Relaxed structures: Fm-3m Pt(111) on P63/mmc V2AlC(0001)

13 cells of Pt(111) on 12 of V2AlC(0001), with [3-41] along [1-100]; the film is strained by −0.6% and −0.6% in the plane and +1.0% along its normal. The learned potential PET-MAD placed the film on the substrate, for up to three pairs of terminations. DFT then relaxed up to 6 Å on each side of the interface, with the rest of the substrate held and the rest of the film rigid, and the same atoms of each slab alone.

The interface (Al24C24Pt78V48), relaxed in r2SCAN+rVV10:
174
Lattice="0 9.9757 0 -8.6392 -4.9878 0 0 0 38.4" pbc="T T F"
Al -8.638 -3.321 6.845
Al -5.758 -3.321 6.845
Al -7.198 -0.827 6.845
Al -4.318 -0.827 6.845
Al -1.438 -0.827 6.845
Al -8.638 1.667 6.845
Al -5.758 1.667 6.845
Al -2.878 1.667 6.845
Al -7.198 4.161 6.845
Al -4.318 4.161 6.845
Al -1.438 4.161 6.845
Al -2.878 6.655 6.845
V -7.199 -4.155 9.05
V -5.759 -1.661 9.05
V -2.879 -1.661 9.05
V -7.199 0.833 9.05
V -4.319 0.833 9.05
V -1.439 0.833 9.05
V -5.759 3.327 9.05
V -2.879 3.327 9.05
V 0.001 3.327 9.05
V -4.319 5.821 9.05
V -1.439 5.821 9.05
V 0.001 8.315 9.05
C -7.199 -2.49 10.173
C -4.319 -2.49 10.173
C -5.759 0.004 10.173
C -2.88 0.004 10.173
C 0 0.003 10.173
C -7.199 2.497 10.173
C -4.319 2.497 10.173
C -1.44 2.497 10.173
C -5.759 4.991 10.173
C -2.88 4.991 10.173
C 0 4.991 10.173
C -1.44 7.485 10.173
V -5.759 -3.323 11.305
V -7.199 -0.829 11.305
V -4.319 -0.829 11.305
V -1.44 -0.829 11.305
V -5.759 1.665 11.305
V -2.879 1.665 11.305
V 0 1.665 11.305
V -7.199 4.159 11.305
V -4.319 4.159 11.305
V -1.44 4.159 11.305
V -2.879 6.653 11.305
V 0 6.653 11.305
Al -7.199 -4.157 13.454
Al -5.76 -1.663 13.454
Al -2.88 -1.663 13.454
Al -7.199 0.831 13.454
Al -4.32 0.831 13.454
Al -1.44 0.831 13.454
Al -5.76 3.325 13.454
Al -2.88 3.325 13.454
Al 0 3.325 13.454
Al -4.32 5.819 13.454
Al -1.44 5.819 13.454
Al 0 8.313 13.454
V -8.629 -3.321 15.614
V -5.767 -3.297 15.615
V -7.207 -0.822 15.619
V -4.32 -0.81 15.62
V -5.754 1.664 15.601
V -2.852 1.659 15.612
V -7.2 4.146 15.598
V -1.436 4.15 15.613
V -4.325 4.165 15.591
V -2.896 6.65 15.615
V -0.021 6.633 15.617
V -1.427 9.134 15.62
C -5.747 0.047 16.745
C -7.184 2.491 16.701
C -4.317 2.514 16.688
C -8.607 4.954 16.734
C -5.765 4.981 16.692
C -2.925 4.981 16.722
C -7.186 -2.49 16.757
C -4.333 -2.474 16.756
C -2.862 0.011 16.758
C -1.44 2.48 16.754
C -0.02 4.996 16.763
C -1.452 7.468 16.767
V -2.889 -1.654 17.816
V -5.744 3.326 17.845
V -2.889 3.342 17.838
V -7.189 5.799 17.844
V -8.638 -1.668 17.871
V -5.788 -1.589 17.868
V -7.209 0.84 17.856
V -1.367 0.817 17.859
V -4.272 0.906 17.853
V -8.604 3.253 17.853
V -4.398 5.836 17.85
V -1.508 5.771 17.863
Pt -8.215 -3.228 19.964
Pt -5.419 -2.604 20.041
Pt -7.434 -0.626 19.96
Pt -6.806 2.191 19.997
Pt -4.204 2.874 19.986
Pt -1.464 3.697 19.964
Pt -6.11 4.82 19.985
Pt -3.341 5.558 20.038
Pt -0.703 6.433 20.034
Pt -4.884 0.092 20.055
Pt -2.312 0.996 20.059
Pt -0.223 9.166 20.066
Pt -2.801 8.246 20.168
Pt -7.045 -2.12 22.335
Pt -1.081 2.141 22.337
Pt -0.37 4.817 22.334
Pt -4.399 -1.369 22.41
Pt -1.739 -0.525 22.413
Pt -6.392 0.588 22.36
Pt -3.767 1.353 22.394
Pt -8.342 2.556 22.388
Pt -5.705 3.282 22.379
Pt -3.043 4.025 22.359
Pt -7.691 5.218 22.368
Pt -5.016 5.926 22.387
Pt -2.338 6.714 22.407
Pt -8.62 -1.726 24.636
Pt -6.612 -3.639 24.66
Pt -5.979 -0.962 24.656
Pt -3.319 -0.197 24.675
Pt -0.637 0.587 24.659
Pt -7.966 0.965 24.655
Pt -5.318 1.724 24.681
Pt -2.641 2.481 24.66
Pt -7.281 3.664 24.681
Pt -4.62 4.399 24.682
Pt -1.966 5.162 24.658
Pt -3.956 7.083 24.676
Pt -1.301 7.872 24.672
Pt -8.218 -3.281 26.933
Pt -5.56 -2.514 26.933
Pt -7.553 -0.595 26.933
Pt -4.895 0.172 26.933
Pt -2.237 0.939 26.933
Pt -6.889 2.09 26.933
Pt -4.231 2.858 26.933
Pt -1.573 3.625 26.933
Pt -6.224 4.776 26.933
Pt -3.566 5.544 26.933
Pt -0.908 6.311 26.933
Pt -2.902 8.229 26.933
Pt -0.243 8.997 26.933
Pt -7.112 -2.131 29.203
Pt -4.454 -1.364 29.203
Pt -1.796 -0.596 29.203
Pt -6.448 0.555 29.203
Pt -3.789 1.322 29.203
Pt -1.131 2.089 29.203
Pt -8.441 2.473 29.203
Pt -5.783 3.24 29.203
Pt -3.125 4.008 29.203
Pt -0.467 4.775 29.203
Pt -7.777 5.159 29.203
Pt -5.119 5.926 29.203
Pt -2.46 6.694 29.203
Pt -6.673 -3.665 31.512
Pt -6.009 -0.98 31.512
Pt -3.35 -0.212 31.512
Pt -0.692 0.555 31.512
Pt -8.002 0.939 31.512
Pt -5.344 1.706 31.512
Pt -2.686 2.474 31.512
Pt -0.028 3.241 31.512
Pt -7.338 3.624 31.512
Pt -4.68 4.392 31.512
Pt -2.021 5.159 31.512
Pt -4.015 7.078 31.512
Pt -1.357 7.845 31.512

The strained slab of Fm-3m Pt(111) alone (Pt78), relaxed in r2SCAN+rVV10:
78
Lattice="0 9.9757 0 -8.6392 -4.9878 0 0 0 25.6" pbc="T T F"
Pt -8.137 -3.234 7.117
Pt -5.479 -2.467 7.117
Pt -7.473 -0.548 7.117
Pt -4.814 0.219 7.117
Pt -2.156 0.986 7.117
Pt -6.808 2.137 7.117
Pt -4.15 2.905 7.117
Pt -1.492 3.672 7.117
Pt -6.144 4.823 7.117
Pt -3.485 5.591 7.117
Pt -0.827 6.358 7.117
Pt -2.821 8.276 7.117
Pt -0.163 9.043 7.117
Pt -7.037 -2.086 9.415
Pt -4.379 -1.319 9.415
Pt -1.721 -0.551 9.415
Pt -6.373 0.599 9.415
Pt -3.715 1.367 9.416
Pt -1.057 2.134 9.415
Pt -8.366 2.518 9.416
Pt -5.708 3.285 9.416
Pt -3.05 4.053 9.416
Pt -0.392 4.82 9.415
Pt -7.702 5.204 9.416
Pt -5.044 5.971 9.416
Pt -2.385 6.739 9.416
Pt -6.587 -3.623 11.677
Pt -8.581 -1.705 11.677
Pt -5.922 -0.937 11.677
Pt -3.264 -0.17 11.677
Pt -0.606 0.598 11.677
Pt -7.916 0.981 11.677
Pt -5.258 1.748 11.677
Pt -2.6 2.516 11.677
Pt -7.252 3.667 11.677
Pt -4.593 4.434 11.677
Pt -1.935 5.202 11.677
Pt -3.929 7.12 11.677
Pt -1.271 7.888 11.677
Pt -8.138 -3.251 13.935
Pt -5.48 -2.483 13.935
Pt -7.473 -0.565 13.935
Pt -4.815 0.203 13.935
Pt -2.157 0.97 13.935
Pt -6.809 2.121 13.935
Pt -4.151 2.888 13.935
Pt -1.492 3.656 13.935
Pt -6.144 4.807 13.935
Pt -3.486 5.574 13.935
Pt -0.828 6.342 13.935
Pt -2.821 8.26 13.935
Pt -0.163 9.027 13.935
Pt -7.032 -2.1 16.205
Pt -4.374 -1.333 16.205
Pt -1.716 -0.566 16.205
Pt -6.367 0.585 16.205
Pt -3.709 1.353 16.205
Pt -1.051 2.12 16.205
Pt -8.361 2.504 16.205
Pt -5.703 3.271 16.205
Pt -3.045 4.038 16.205
Pt -0.387 4.806 16.205
Pt -7.697 5.189 16.205
Pt -5.038 5.957 16.205
Pt -2.38 6.724 16.205
Pt -6.593 -3.635 18.514
Pt -8.587 -1.716 18.514
Pt -5.929 -0.949 18.514
Pt -3.27 -0.182 18.514
Pt -0.612 0.586 18.514
Pt -7.922 0.969 18.514
Pt -5.264 1.737 18.514
Pt -2.606 2.504 18.514
Pt -7.258 3.655 18.514
Pt -4.6 4.423 18.514
Pt -1.941 5.19 18.514
Pt -3.935 7.108 18.514
Pt -1.277 7.876 18.514

The interface (Al24C24Pt78V48), relaxed in r2SCAN+rVV10:
174
Lattice="0 9.9757 0 -8.6392 -4.9878 0 0 0 38.4" pbc="T T F"
V -5.761 -3.327 6.941
V -7.2 -0.833 6.941
V -4.321 -0.833 6.941
V -1.441 -0.833 6.941
V -5.761 1.661 6.941
V -2.881 1.661 6.941
V -0.001 1.661 6.941
V -7.2 4.155 6.941
V -4.321 4.155 6.941
V -1.441 4.155 6.941
V -2.881 6.649 6.941
V -0.001 6.649 6.941
C -7.199 -2.495 8.005
C -4.319 -2.495 8.005
C -5.759 -0.001 8.005
C -2.879 -0.001 8.005
C 0 -0.001 8.005
C -7.199 2.493 8.005
C -4.319 2.493 8.005
C -1.44 2.493 8.005
C -5.759 4.987 8.005
C -2.879 4.987 8.005
C 0 4.987 8.005
C -1.44 7.481 8.005
V -8.637 -1.663 9.14
V -5.757 -1.663 9.14
V -7.197 0.831 9.14
V -4.317 0.831 9.14
V -1.438 0.831 9.14
V -8.637 3.325 9.14
V -5.757 3.325 9.14
V -2.877 3.325 9.14
V -7.197 5.819 9.14
V -4.317 5.819 9.14
V -1.438 5.819 9.14
V -2.877 8.312 9.14
Al -5.76 -3.325 11.292
Al -7.199 -0.831 11.292
Al -4.32 -0.831 11.292
Al -1.44 -0.831 11.292
Al -5.76 1.663 11.292
Al -2.88 1.663 11.292
Al 0 1.663 11.292
Al -7.199 4.157 11.292
Al -4.32 4.157 11.292
Al -1.44 4.157 11.292
Al -2.88 6.651 11.292
Al 0 6.65 11.292
V -7.199 -4.153 13.445
V -5.765 -1.664 13.443
V -2.883 -1.655 13.443
V -7.207 0.831 13.441
V -4.323 0.831 13.444
V -5.755 3.325 13.441
V -4.315 5.82 13.443
V -1.443 5.824 13.446
V -0.002 8.322 13.441
V -1.443 0.838 13.452
V -2.878 3.325 13.451
V -0.006 3.326 13.452
C -8.633 -4.985 14.58
C -7.195 -2.496 14.579
C -5.766 -0.005 14.566
C -2.883 -0.003 14.578
C -7.197 2.496 14.563
C -4.32 2.488 14.578
C -1.441 2.494 14.599
C -5.749 4.986 14.566
C -2.877 4.993 14.576
C -0.004 4.994 14.581
C -4.317 7.482 14.56
C -1.44 7.492 14.566
V -8.626 -3.326 15.695
V -7.203 -0.834 15.689
V -4.329 -0.844 15.683
V -1.438 -0.829 15.69
V -5.767 1.647 15.678
V -2.887 1.646 15.697
V -7.179 4.155 15.676
V -4.308 4.151 15.687
V -1.445 4.167 15.697
V -5.739 6.646 15.682
V -2.879 6.664 15.684
V -0.004 6.667 15.678
Al -4.455 0.722 17.837
Al -7.335 0.841 17.793
Al -5.674 3.229 17.779
Al -8.568 3.48 17.808
Al -7.06 5.791 17.828
Al -1.438 5.97 17.838
Al -5.869 -1.744 17.851
Al -2.904 -1.555 17.86
Al -1.368 0.864 17.879
Al -2.864 3.205 17.88
Al -0.078 3.368 17.886
Al -4.183 5.748 17.861
Pt -2.744 6.96 19.837
Pt -8.151 -4.557 19.945
Pt -7.367 -1.826 19.948
Pt -4.698 -0.999 19.851
Pt -2.103 -0.299 19.946
Pt -1.425 2.422 19.888
Pt -0.682 5.047 19.947
Pt -5.48 6.25 19.863
Pt -4.076 1.733 19.986
Pt -3.449 4.366 19.957
Pt -6.68 0.883 20.083
Pt -6.124 3.579 20.09
Pt -0.096 7.706 20.058
Pt -4.307 7.39 22.247
Pt -6.968 -3.37 22.303
Pt -6.277 -0.694 22.333
Pt -3.651 0.105 22.306
Pt -1.005 0.871 22.319
Pt -2.962 2.812 22.33
Pt -0.306 3.536 22.32
Pt -4.966 4.736 22.337
Pt -2.301 5.481 22.296
Pt -1.68 8.145 22.321
Pt -8.286 1.226 22.377
Pt -5.62 2.036 22.389
Pt -7.661 3.938 22.379
Pt -8.559 -2.999 24.614
Pt -5.895 -2.238 24.601
Pt -3.256 -1.46 24.596
Pt -7.887 -0.322 24.627
Pt -5.232 0.454 24.621
Pt -2.583 1.233 24.614
Pt -7.23 2.378 24.638
Pt -4.558 3.161 24.63
Pt -1.904 3.922 24.615
Pt -6.566 5.067 24.621
Pt -3.901 5.844 24.6
Pt -1.255 6.599 24.614
Pt -0.604 9.286 24.623
Pt -8.162 -4.553 26.881
Pt -7.498 -1.868 26.881
Pt -4.84 -1.1 26.881
Pt -2.181 -0.333 26.881
Pt -6.833 0.818 26.881
Pt -4.175 1.585 26.881
Pt -1.517 2.353 26.881
Pt -6.169 3.504 26.881
Pt -3.51 4.271 26.881
Pt -0.852 5.039 26.881
Pt -5.504 6.19 26.881
Pt -2.846 6.957 26.881
Pt -0.188 7.724 26.881
Pt -7.056 -3.403 29.151
Pt -6.392 -0.718 29.151
Pt -3.734 0.05 29.151
Pt -1.075 0.817 29.151
Pt -8.386 1.201 29.151
Pt -5.727 1.968 29.151
Pt -3.069 2.735 29.151
Pt -0.411 3.503 29.151
Pt -7.721 3.886 29.151
Pt -5.063 4.654 29.151
Pt -2.405 5.421 29.151
Pt -4.398 7.34 29.151
Pt -1.74 8.107 29.151
Pt -8.611 -3.019 31.46
Pt -5.953 -2.252 31.46
Pt -3.295 -1.485 31.46
Pt -7.947 -0.334 31.46
Pt -5.289 0.434 31.46
Pt -2.63 1.201 31.46
Pt -7.282 2.352 31.46
Pt -4.624 3.12 31.46
Pt -1.966 3.887 31.46
Pt -6.618 5.038 31.46
Pt -3.959 5.805 31.46
Pt -1.301 6.573 31.46
Pt -0.637 9.258 31.46
